Relaxed structures: Fm-3m Ir(110) on F-43m BeS(110)

3 cells of Ir(110) on 2 of BeS(110), with [1-1-2] along [001]; the film is strained by +3.6% and +3.6% in the plane and −1.5% along its normal. The learned potential PET-MAD placed the film on the substrate, for up to three pairs of terminations. DFT then relaxed up to 6 Å on each side of the interface, with the rest of the substrate held and the rest of the film rigid, and the same atoms of each slab alone.

The interface (Be22Ir27S22), relaxed in r2SCAN+rVV10:
71
Lattice="0 4.8647 0 -6.8798 0 0 0 0 43.2" pbc="T T F"
S -5.162 3.59 6.902
S -1.722 3.59 6.902
Be -3.442 4.526 7.394
Be -0.002 4.526 7.394
S -6.878 1.22 8.71
S -3.438 1.22 8.71
Be -5.158 2.434 8.652
Be -1.718 2.434 8.652
S -5.159 3.641 10.408
S -1.72 3.641 10.408
Be -6.879 4.861 10.439
Be -3.439 4.861 10.439
S -3.44 1.216 12.132
S 0 1.216 12.132
Be -5.16 2.432 12.132
Be -1.72 2.432 12.132
Be -3.44 0 13.852
Be 0 0 13.852
S -5.16 3.648 13.852
S -1.72 3.648 13.852
S -3.44 1.216 15.572
S 0 1.216 15.572
Be -5.16 2.432 15.572
Be -1.72 2.432 15.572
Be -3.44 0 17.292
Be 0 0 17.292
S -5.16 3.648 17.292
S -1.72 3.648 17.292
S -3.44 1.216 19.012
S 0 1.216 19.012
Be -5.16 2.432 19.012
Be -1.72 2.432 19.012
S -5.161 3.648 20.726
S -1.732 3.671 20.709
Be -6.877 4.851 20.703
Be -3.454 0.009 20.765
S -0.001 1.198 22.386
Be -5.169 2.425 22.425
Be -1.715 2.407 22.352
S -3.423 1.262 22.506
S -4.886 3.735 24.102
S -1.474 3.367 24.168
Be -0.381 0.296 24.25
Be -3.644 0.639 24.537
Ir -3.243 3.434 25.733
Ir -5.589 0.201 25.837
Ir -0.988 1.823 25.837
Ir -3.263 0.986 27.04
Ir -5.583 2.625 27.1
Ir -0.993 4.277 27.126
Ir -5.577 0.203 28.407
Ir -0.986 1.812 28.423
Ir -3.283 3.42 28.371
Ir -3.28 1.013 29.764
Ir -5.565 2.641 29.767
Ir -0.995 4.24 29.779
Ir -5.575 0.194 31.078
Ir -0.988 1.815 31.078
Ir -3.281 3.437 31.078
Ir -3.282 1.005 32.391
Ir -5.575 2.626 32.391
Ir -0.989 4.248 32.391
Ir -5.573 0.198 33.738
Ir -0.987 1.819 33.738
Ir -3.28 3.441 33.738
Ir -3.279 1.005 35.156
Ir -5.572 2.626 35.156
Ir -0.986 4.248 35.156
Ir -5.571 0.192 36.274
Ir -0.984 1.813 36.274
Ir -3.277 3.435 36.274

The strained slab of Fm-3m Ir(110) alone (Ir27), relaxed in r2SCAN+rVV10:
27
Lattice="0 4.8647 0 -6.8798 0 0 0 0 24" pbc="T T F"
Ir -5.583 0.226 6.86
Ir -0.996 1.848 6.86
Ir -3.288 3.469 6.86
Ir -3.29 1.037 7.941
Ir -5.583 2.659 7.942
Ir -0.997 4.28 7.941
Ir -5.583 0.227 9.379
Ir -0.996 1.849 9.379
Ir -3.29 3.47 9.379
Ir -3.289 1.038 10.699
Ir -5.582 2.659 10.699
Ir -0.996 4.281 10.699
Ir -5.582 0.226 12.003
Ir -0.996 1.848 12.003
Ir -3.289 3.47 12.003
Ir -3.29 1.037 13.317
Ir -5.583 2.659 13.317
Ir -0.997 4.28 13.317
Ir -5.581 0.23 14.664
Ir -0.994 1.851 14.664
Ir -3.288 3.473 14.664
Ir -3.287 1.037 16.081
Ir -5.58 2.659 16.081
Ir -0.994 4.28 16.081
Ir -5.579 0.224 17.2
Ir -0.992 1.845 17.2
Ir -3.285 3.467 17.2
